Relaxed structures: P-3m1 La2O2S(01-11) on P21/c La2SiO5(10-1)

5 cells of La2O2S(01-11) on 2 of La2SiO5(10-1), with [5-4-13] along [111]; the film is strained by −3.4% and −4.2% in the plane and +3.1% along its normal. The learned potential PET-MAD placed the film on the substrate, for up to three pairs of terminations. DFT then relaxed up to 6 Å on each side of the interface, with the rest of the substrate held and the rest of the film rigid, and the same atoms of each slab alone.

The strained slab of P-3m1 La2O2S(01-11) alone (60 La, 60 O and 30 S atoms), relaxed in r2SCAN+rVV10:
150
Lattice="7.5015 9.6815 0 -7.5015 9.6815 0 0 0 30.72" pbc="T T F"
O 2.14 5.545 6.491
O -5.362 7.481 6.491
O 2.14 9.418 6.491
O -5.362 11.354 6.491
O 2.14 13.29 6.491
La 1.029 3.608 7.138
La 1.029 7.481 7.138
La -6.472 9.418 7.138
La 1.029 11.354 7.138
La 1.029 15.226 7.138
S -1.217 1.672 7.187
S -1.217 5.545 7.188
S -1.217 9.417 7.188
S -1.217 13.29 7.187
S -1.217 17.163 7.187
La 4.145 5.545 7.575
La -3.357 7.481 7.575
La 4.145 9.418 7.575
La -3.357 11.354 7.575
La 4.145 13.29 7.575
O 3.086 7.481 8.389
O -4.415 9.418 8.389
O 3.086 11.354 8.389
O -4.415 13.29 8.389
O 3.086 15.226 8.389
O 0.494 3.608 9.517
O 0.495 7.481 9.517
O -7.007 9.417 9.517
O 0.495 11.354 9.517
O 0.494 15.226 9.517
La -0.588 1.673 10.334
La -0.588 5.546 10.334
La -0.588 9.418 10.334
La -0.588 13.291 10.334
La -0.588 17.163 10.334
S -2.757 3.609 10.544
S -2.757 7.482 10.544
S 4.745 9.418 10.544
S -2.757 11.354 10.544
S -2.757 15.227 10.544
La 2.571 3.607 10.718
La 2.571 7.48 10.718
La -4.931 9.416 10.718
La 2.571 11.353 10.718
La 2.571 15.225 10.718
O 1.476 5.543 11.519
O 1.476 9.415 11.519
O -6.026 11.351 11.519
O 1.476 13.288 11.519
O 1.476 17.16 11.519
O -1.065 1.681 12.759
O -1.065 5.553 12.759
O -1.065 9.426 12.759
O -1.065 13.298 12.759
O -1.065 17.171 12.759
La -2.147 3.618 13.582
La -2.146 7.49 13.582
La 5.355 9.427 13.582
La -2.147 11.363 13.582
La -2.146 15.236 13.582
S 3.187 7.48 13.745
S -4.314 9.417 13.745
S 3.187 11.353 13.745
S -4.314 13.289 13.745
S 3.187 15.226 13.745
La 1.021 1.657 13.911
La 1.021 5.529 13.911
La 1.021 9.402 13.911
La 1.021 13.275 13.911
La 1.021 17.147 13.911
O -0.061 3.591 14.736
O -0.061 7.463 14.736
O -0.061 11.336 14.736
O -0.062 15.209 14.736
O -0.062 19.081 14.736
O -2.59 3.617 15.981
O -2.59 7.489 15.981
O 4.911 9.426 15.981
O -2.59 11.362 15.981
O -2.59 15.235 15.981
La -3.671 5.554 16.804
La 3.83 7.49 16.804
La -3.671 9.427 16.804
La 3.83 11.363 16.804
La -3.671 13.299 16.804
S 1.662 5.544 16.967
S 1.662 9.417 16.967
S -5.839 11.353 16.967
S 1.662 13.289 16.967
S 1.662 17.162 16.967
La -0.504 3.593 17.133
La -0.504 7.466 17.133
La 6.997 9.402 17.133
La -0.504 11.338 17.133
La -0.504 15.211 17.133
O -1.586 5.527 17.958
O -1.586 9.4 17.958
O 5.915 11.336 17.958
O -1.586 13.272 17.958
O -1.586 17.145 17.958
O -4.115 5.553 19.203
O 3.387 7.489 19.203
O -4.115 9.426 19.203
O 3.387 11.362 19.203
O -4.115 13.298 19.203
La 2.289 5.551 19.983
La -5.212 7.487 19.983
La 2.289 9.423 19.983
La -5.212 11.36 19.983
La 2.289 13.296 19.983
S 0.111 3.612 20.147
S 0.111 7.485 20.147
S 0.111 11.357 20.147
S 0.111 15.23 20.147
S 0.111 19.103 20.147
La -2.054 5.548 20.363
La 5.448 7.484 20.363
La -2.054 9.42 20.363
La 5.448 11.357 20.363
La -2.054 13.293 20.363
O -3.137 7.485 21.175
O 4.364 9.421 21.175
O -3.137 11.358 21.175
O 4.364 13.294 21.175
O -3.137 15.23 21.175
O 1.788 5.546 22.294
O -5.713 7.482 22.294
O 1.788 9.418 22.294
O -5.713 11.355 22.294
O 1.788 13.291 22.294
La 0.731 3.611 23.1
La 0.731 7.483 23.1
La -6.77 9.419 23.1
La 0.731 11.356 23.1
La 0.731 15.228 23.1
S -1.401 5.549 23.541
S -1.401 9.421 23.541
S 6.101 11.358 23.541
S -1.401 13.294 23.541
S -1.401 17.166 23.541
La 3.848 5.547 23.553
La -3.653 7.483 23.553
La 3.848 9.419 23.553
La -3.654 11.356 23.553
La 3.848 13.292 23.553
O 2.731 3.61 24.18
O 2.731 7.482 24.18
O -4.771 9.419 24.18
O 2.731 11.355 24.18
O 2.731 15.228 24.18
